Relaxed structures from a DFT study of the reaction H* + H* → H2(g) (recombinative desorption) at two neighbouring rebonded atoms at a step's foot (Ge-H and Ge-H) on otherwise clean Si(001)-2×1 with rebonded SB steps

They can include metastable forms and reference structures, such as a clean host or a free molecule. Learned potentials proposed many of the starting structures, and made any amorphous part.

A slab (Ge2H66Si202), relaxed in r2SCAN+rVV10 with the first 128 atoms held:
270
Lattice="15.3748 0 0 0 30.7495 0 0 0 22.5" pbc="T T F"
H 1.922 0.789 6
H 5.766 0.789 6
H 9.609 0.789 6
H 13.453 0.789 6
H 1.922 3.055 6
H 5.766 3.055 6
H 9.609 3.055 6
H 13.453 3.055 6
H 1.922 4.633 6
H 5.766 4.633 6
H 9.609 4.633 6
H 13.453 4.633 6
H 1.922 6.899 6
H 5.766 6.899 6
H 9.609 6.899 6
H 13.453 6.899 6
H 1.922 8.476 6
H 5.766 8.476 6
H 9.609 8.476 6
H 13.453 8.476 6
H 1.922 10.742 6
H 5.766 10.742 6
H 9.609 10.742 6
H 13.453 10.742 6
H 1.922 12.32 6
H 5.766 12.32 6
H 9.609 12.32 6
H 13.453 12.32 6
H 1.922 14.586 6
H 5.766 14.586 6
H 9.609 14.586 6
H 13.453 14.586 6
H 1.922 16.164 6
H 5.766 16.164 6
H 9.609 16.164 6
H 13.453 16.164 6
H 1.922 18.43 6
H 5.766 18.43 6
H 9.609 18.43 6
H 13.453 18.43 6
H 1.922 20.007 6
H 5.766 20.007 6
H 9.609 20.007 6
H 13.453 20.007 6
H 1.922 22.273 6
H 5.766 22.273 6
H 9.609 22.273 6
H 13.453 22.273 6
H 1.922 23.851 6
H 5.766 23.851 6
H 9.609 23.851 6
H 13.453 23.851 6
H 1.922 26.117 6
H 5.766 26.117 6
H 9.609 26.117 6
H 13.453 26.117 6
H 1.922 27.695 6
H 5.766 27.695 6
H 9.609 27.695 6
H 13.453 27.695 6
H 1.922 29.961 6
H 5.766 29.961 6
H 9.609 29.961 6
H 13.453 29.961 6
Si 1.922 1.922 6.968
Si 5.766 1.922 6.968
Si 9.609 1.922 6.968
Si 13.453 1.922 6.968
Si 1.922 5.766 6.968
Si 5.766 5.766 6.968
Si 9.609 5.766 6.968
Si 13.453 5.766 6.968
Si 1.922 9.609 6.968
Si 5.766 9.609 6.968
Si 9.609 9.609 6.968
Si 13.453 9.609 6.968
Si 1.922 13.453 6.968
Si 5.766 13.453 6.968
Si 9.609 13.453 6.968
Si 13.453 13.453 6.968
Si 1.922 17.297 6.968
Si 5.766 17.297 6.968
Si 9.609 17.297 6.968
Si 13.453 17.297 6.968
Si 1.922 21.14 6.968
Si 5.766 21.14 6.968
Si 9.609 21.14 6.968
Si 13.453 21.14 6.968
Si 1.922 24.984 6.968
Si 5.766 24.984 6.968
Si 9.609 24.984 6.968
Si 13.453 24.984 6.968
Si 1.922 28.828 6.968
Si 5.766 28.828 6.968
Si 9.609 28.828 6.968
Si 13.453 28.828 6.968
Si 0 1.922 8.327
Si 3.844 1.922 8.327
Si 7.687 1.922 8.327
Si 11.531 1.922 8.327
Si 0 5.766 8.327
Si 3.844 5.766 8.327
Si 7.687 5.766 8.327
Si 11.531 5.766 8.327
Si 0 9.609 8.327
Si 3.844 9.609 8.327
Si 7.687 9.609 8.327
Si 11.531 9.609 8.327
Si 0 13.453 8.327
Si 3.844 13.453 8.327
Si 7.687 13.453 8.327
Si 11.531 13.453 8.327
Si 0 17.297 8.327
Si 3.844 17.297 8.327
Si 7.687 17.297 8.327
Si 11.531 17.297 8.327
Si 0 21.14 8.327
Si 3.844 21.14 8.327
Si 7.687 21.14 8.327
Si 11.531 21.14 8.327
Si 0 24.984 8.327
Si 3.844 24.984 8.327
Si 7.687 24.984 8.327
Si 11.531 24.984 8.327
Si 0 28.828 8.327
Si 3.844 28.828 8.327
Si 7.687 28.828 8.327
Si 11.531 28.828 8.327
Si 0.001 3.834 9.616
Si 7.687 3.833 9.616
Si 3.844 3.854 9.615
Si 11.53 3.853 9.615
Si 0.002 11.53 9.624
Si 3.866 11.516 9.622
Si 7.659 11.522 9.609
Si 11.532 11.525 9.616
Si 0.015 26.907 9.617
Si 3.893 26.922 9.619
Si 7.703 26.906 9.619
Si 11.581 26.922 9.618
Si 3.863 15.373 9.679
Si 7.665 15.372 9.677
Si 11.549 15.378 9.672
Si 15.348 15.378 9.672
Si 3.873 19.221 9.714
Si 7.662 19.219 9.71
Si 11.567 19.218 9.716
Si 15.341 19.217 9.712
Si 3.849 23.062 9.674
Si 7.645 23.065 9.666
Si 11.534 23.06 9.676
Si 15.336 23.062 9.672
Si 0.008 7.704 9.794
Si 3.847 7.709 9.783
Si 7.686 7.704 9.798
Si 11.532 7.708 9.778
Si 3.841 30.736 9.792
Si 7.686 30.723 9.783
Si 11.529 30.736 9.792
Si 15.373 30.724 9.783
Si 1.923 3.842 10.938
Si 5.765 3.843 10.94
Si 9.609 3.835 10.939
Si 13.452 3.841 10.938
Si 1.936 11.494 10.917
Si 9.587 11.458 10.87
Si 13.456 11.58 10.943
Si 1.957 26.947 10.887
Si 9.647 26.934 10.888
Si 5.765 11.546 10.959
Si 9.611 15.347 10.97
Si 1.913 15.357 10.967
Si 1.916 19.22 11.011
Si 9.612 19.216 11.012
Si 1.902 23.08 10.964
Si 9.58 23.076 10.958
Si 5.806 26.867 10.972
Si 13.493 26.865 10.97
Si 5.763 15.389 11.088
Si 13.446 15.427 11.079
Si 5.744 23.032 11.077
Si 13.432 23.024 11.08
Si 1.931 7.733 11.234
Si 9.623 7.717 11.226
Si 13.453 7.737 11.22
Si 5.757 7.757 11.234
Si 5.771 19.227 11.177
Si 13.458 19.217 11.194
Si 1.912 30.701 11.227
Si 5.769 30.686 11.226
Si 9.601 30.696 11.227
Si 13.456 30.685 11.225
Si 1.938 13.398 12.226
Si 9.602 13.358 12.183
Si 9.613 25.039 12.209
Si 1.93 25.05 12.203
Si 13.431 13.461 12.34
Si 1.906 17.269 12.314
Si 9.619 17.26 12.32
Si 1.902 21.17 12.314
Si 9.59 21.169 12.308
Si 5.757 13.421 12.365
Si 5.739 24.987 12.361
Si 13.427 24.983 12.355
Si 1.815 2.009 12.456
Si 5.868 2 12.453
Si 9.5 2.002 12.459
Si 13.554 2 12.453
Si 2.036 5.674 12.46
Si 5.66 5.686 12.453
Si 9.719 5.666 12.458
Si 13.348 5.679 12.458
Si 5.669 9.829 12.529
Si 9.632 9.787 12.494
Si 13.455 9.82 12.509
Si 5.765 17.26 12.535
Si 2.001 28.645 12.538
Si 9.692 28.638 12.538
Si 2.045 9.777 12.578
Si 13.45 17.26 12.584
Si 5.778 21.19 12.558
Si 13.461 21.182 12.563
Si 5.662 28.627 12.553
Si 13.349 28.624 12.552
Si 3.844 2.9 13.192
Si 11.529 2.893 13.195
Si 0.003 4.785 13.188
Si 7.685 4.78 13.186
Si 7.684 27.735 13.344
Si 15.37 27.73 13.343
Si 0.064 10.726 13.372
Si 3.82 12.916 13.628
Si 7.724 13 13.596
Si 11.463 13.142 13.589
Si 0.035 13.171 13.576
Si 0.041 25.275 13.572
Si 7.728 25.291 13.577
Si 3.805 25.509 13.615
Si 11.493 25.481 13.615
Ge 7.681 10.472 13.734
Ge 11.529 10.613 13.769
Si 0.107 17.109 13.835
Si 3.749 17.127 13.798
Si 11.418 17.143 13.848
Si 7.779 17.178 13.804
Si 0.106 21.339 13.838
Si 3.746 21.32 13.795
Si 11.422 21.256 13.79
Si 7.79 21.428 13.838
Si 7.682 2.552 13.903
Si 15.371 2.558 13.899
Si 3.851 5.127 13.908
Si 11.534 5.123 13.909
Si 3.857 10.423 13.986
Si 3.814 27.999 13.988
Si 11.503 27.98 13.984
Si 2.898 14.934 14.402
Si 8.65 15.013 14.445
Si 2.872 23.501 14.408
Si 10.586 23.461 14.418
Si 2.918 19.224 14.544
Si 8.579 19.299 14.539
Si 0.697 19.223 14.803
Si 10.798 19.223 14.873
Si 0.667 15.03 15.012
Si 10.871 15.052 14.961
Si 0.648 23.417 15.034
Si 8.356 23.459 15.066
H 7.716 10.002 15.197
H 11.536 10.059 15.202

A slab (Ge2H66Si202), relaxed in r2SCAN+rVV10 with the first 128 atoms held:
270
Lattice="15.3748 0 0 0 30.7495 0 0 0 22.5" pbc="T T F"
H 1.922 0.789 6
H 5.766 0.789 6
H 9.609 0.789 6
H 13.453 0.789 6
H 1.922 3.055 6
H 5.766 3.055 6
H 9.609 3.055 6
H 13.453 3.055 6
H 1.922 4.633 6
H 5.766 4.633 6
H 9.609 4.633 6
H 13.453 4.633 6
H 1.922 6.899 6
H 5.766 6.899 6
H 9.609 6.899 6
H 13.453 6.899 6
H 1.922 8.476 6
H 5.766 8.476 6
H 9.609 8.476 6
H 13.453 8.476 6
H 1.922 10.742 6
H 5.766 10.742 6
H 9.609 10.742 6
H 13.453 10.742 6
H 1.922 12.32 6
H 5.766 12.32 6
H 9.609 12.32 6
H 13.453 12.32 6
H 1.922 14.586 6
H 5.766 14.586 6
H 9.609 14.586 6
H 13.453 14.586 6
H 1.922 16.164 6
H 5.766 16.164 6
H 9.609 16.164 6
H 13.453 16.164 6
H 1.922 18.43 6
H 5.766 18.43 6
H 9.609 18.43 6
H 13.453 18.43 6
H 1.922 20.007 6
H 5.766 20.007 6
H 9.609 20.007 6
H 13.453 20.007 6
H 1.922 22.273 6
H 5.766 22.273 6
H 9.609 22.273 6
H 13.453 22.273 6
H 1.922 23.851 6
H 5.766 23.851 6
H 9.609 23.851 6
H 13.453 23.851 6
H 1.922 26.117 6
H 5.766 26.117 6
H 9.609 26.117 6
H 13.453 26.117 6
H 1.922 27.695 6
H 5.766 27.695 6
H 9.609 27.695 6
H 13.453 27.695 6
H 1.922 29.961 6
H 5.766 29.961 6
H 9.609 29.961 6
H 13.453 29.961 6
Si 1.922 1.922 6.968
Si 5.766 1.922 6.968
Si 9.609 1.922 6.968
Si 13.453 1.922 6.968
Si 1.922 5.766 6.968
Si 5.766 5.766 6.968
Si 9.609 5.766 6.968
Si 13.453 5.766 6.968
Si 1.922 9.609 6.968
Si 5.766 9.609 6.968
Si 9.609 9.609 6.968
Si 13.453 9.609 6.968
Si 1.922 13.453 6.968
Si 5.766 13.453 6.968
Si 9.609 13.453 6.968
Si 13.453 13.453 6.968
Si 1.922 17.297 6.968
Si 5.766 17.297 6.968
Si 9.609 17.297 6.968
Si 13.453 17.297 6.968
Si 1.922 21.14 6.968
Si 5.766 21.14 6.968
Si 9.609 21.14 6.968
Si 13.453 21.14 6.968
Si 1.922 24.984 6.968
Si 5.766 24.984 6.968
Si 9.609 24.984 6.968
Si 13.453 24.984 6.968
Si 1.922 28.828 6.968
Si 5.766 28.828 6.968
Si 9.609 28.828 6.968
Si 13.453 28.828 6.968
Si 0 1.922 8.327
Si 3.844 1.922 8.327
Si 7.687 1.922 8.327
Si 11.531 1.922 8.327
Si 0 5.766 8.327
Si 3.844 5.766 8.327
Si 7.687 5.766 8.327
Si 11.531 5.766 8.327
Si 0 9.609 8.327
Si 3.844 9.609 8.327
Si 7.687 9.609 8.327
Si 11.531 9.609 8.327
Si 0 13.453 8.327
Si 3.844 13.453 8.327
Si 7.687 13.453 8.327
Si 11.531 13.453 8.327
Si 0 17.297 8.327
Si 3.844 17.297 8.327
Si 7.687 17.297 8.327
Si 11.531 17.297 8.327
Si 0 21.14 8.327
Si 3.844 21.14 8.327
Si 7.687 21.14 8.327
Si 11.531 21.14 8.327
Si 0 24.984 8.327
Si 3.844 24.984 8.327
Si 7.687 24.984 8.327
Si 11.531 24.984 8.327
Si 0 28.828 8.327
Si 3.844 28.828 8.327
Si 7.687 28.828 8.327
Si 11.531 28.828 8.327
Si 0 3.834 9.616
Si 7.686 3.833 9.616
Si 3.844 3.854 9.615
Si 11.529 3.853 9.615
Si 0.002 11.53 9.625
Si 3.865 11.516 9.621
Si 7.659 11.522 9.609
Si 11.532 11.525 9.616
Si 0.016 26.907 9.618
Si 3.893 26.923 9.618
Si 7.704 26.906 9.619
Si 11.582 26.922 9.618
Si 3.861 15.373 9.679
Si 7.663 15.373 9.678
Si 11.548 15.377 9.672
Si 15.347 15.377 9.671
Si 3.874 19.221 9.713
Si 7.661 19.219 9.71
Si 11.567 19.218 9.717
Si 15.343 19.217 9.712
Si 3.847 23.062 9.674
Si 7.643 23.065 9.667
Si 11.534 23.06 9.676
Si 15.336 23.063 9.671
Si 0.008 7.704 9.795
Si 3.846 7.709 9.783
Si 7.686 7.704 9.798
Si 11.533 7.708 9.779
Si -0.001 30.723 9.783
Si 3.841 30.736 9.792
Si 7.686 30.723 9.783
Si 11.529 30.736 9.792
Si 1.922 3.842 10.938
Si 5.765 3.843 10.941
Si 9.608 3.835 10.939
Si 13.452 3.841 10.938
Si 1.936 11.494 10.918
Si 9.588 11.458 10.87
Si 13.456 11.579 10.943
Si 1.958 26.945 10.887
Si 9.648 26.934 10.887
Si 5.765 11.547 10.958
Si 9.61 15.346 10.97
Si 1.911 15.356 10.967
Si 1.919 19.219 11.011
Si 9.612 19.216 11.012
Si 1.901 23.08 10.964
Si 9.579 23.075 10.958
Si 5.806 26.866 10.971
Si 13.494 26.866 10.971
Si 5.762 15.389 11.089
Si 13.446 15.426 11.078
Si 5.742 23.032 11.078
Si 13.432 23.026 11.08
Si 1.931 7.734 11.236
Si 9.623 7.718 11.226
Si 13.453 7.738 11.22
Si 5.757 7.757 11.234
Si 5.771 19.228 11.177
Si 13.46 19.217 11.194
Si 1.912 30.7 11.227
Si 5.769 30.686 11.226
Si 9.601 30.695 11.227
Si 13.456 30.684 11.225
Si 1.937 13.398 12.227
Si 9.602 13.357 12.182
Si 1.927 25.049 12.205
Si 9.614 25.039 12.209
Si 13.432 13.461 12.34
Si 1.906 17.269 12.314
Si 9.618 17.259 12.32
Si 1.901 21.169 12.314
Si 9.589 21.169 12.308
Si 5.755 13.42 12.365
Si 5.738 24.987 12.363
Si 13.428 24.983 12.356
Si 1.816 2.008 12.455
Si 5.868 1.999 12.454
Si 9.501 2.002 12.458
Si 13.555 1.999 12.452
Si 2.034 5.674 12.46
Si 5.66 5.687 12.453
Si 9.718 5.666 12.457
Si 13.348 5.679 12.457
Si 5.669 9.83 12.528
Si 9.632 9.787 12.494
Si 13.458 9.821 12.508
Si 5.763 17.26 12.537
Si 2.001 28.644 12.538
Si 9.694 28.637 12.538
Si 2.045 9.777 12.581
Si 13.45 17.259 12.583
Si 5.777 21.19 12.56
Si 13.461 21.184 12.562
Si 5.662 28.626 12.552
Si 13.35 28.624 12.553
Si 3.845 2.9 13.192
Si 11.53 2.895 13.192
Si 0.003 4.783 13.188
Si 7.684 4.783 13.187
Si 7.685 27.732 13.339
Si 15.37 27.732 13.347
Si 0.064 10.721 13.383
Si 3.818 12.916 13.628
Si 7.723 13.001 13.594
Si 11.464 13.141 13.588
Si 0.035 13.165 13.577
Si 0.04 25.279 13.574
Si 7.729 25.289 13.577
Si 3.803 25.507 13.615
Si 11.494 25.482 13.616
Ge 7.681 10.472 13.735
Ge 11.53 10.611 13.768
Si 0.107 17.095 13.835
Si 3.746 17.131 13.799
Si 11.418 17.145 13.847
Si 7.778 17.18 13.804
Si 3.743 21.315 13.797
Si 11.421 21.259 13.789
Si 0.105 21.353 13.837
Si 7.79 21.43 13.838
Si 7.683 2.553 13.901
Si 15.371 2.555 13.898
Si 3.85 5.127 13.907
Si 11.533 5.123 13.907
Si 3.858 10.423 13.986
Si 3.815 27.997 13.986
Si 11.504 27.982 13.986
Si 2.901 14.936 14.404
Si 8.647 15.015 14.445
Si 2.873 23.498 14.408
Si 10.585 23.464 14.419
Si 8.579 19.301 14.538
Si 2.938 19.223 14.574
Si 0.713 19.223 14.752
Si 10.798 19.226 14.874
Si 0.671 15.022 15.013
Si 10.868 15.053 14.951
Si 0.65 23.424 15.038
Si 8.354 23.46 15.072
H 7.715 10.002 15.198
H 11.536 10.06 15.203
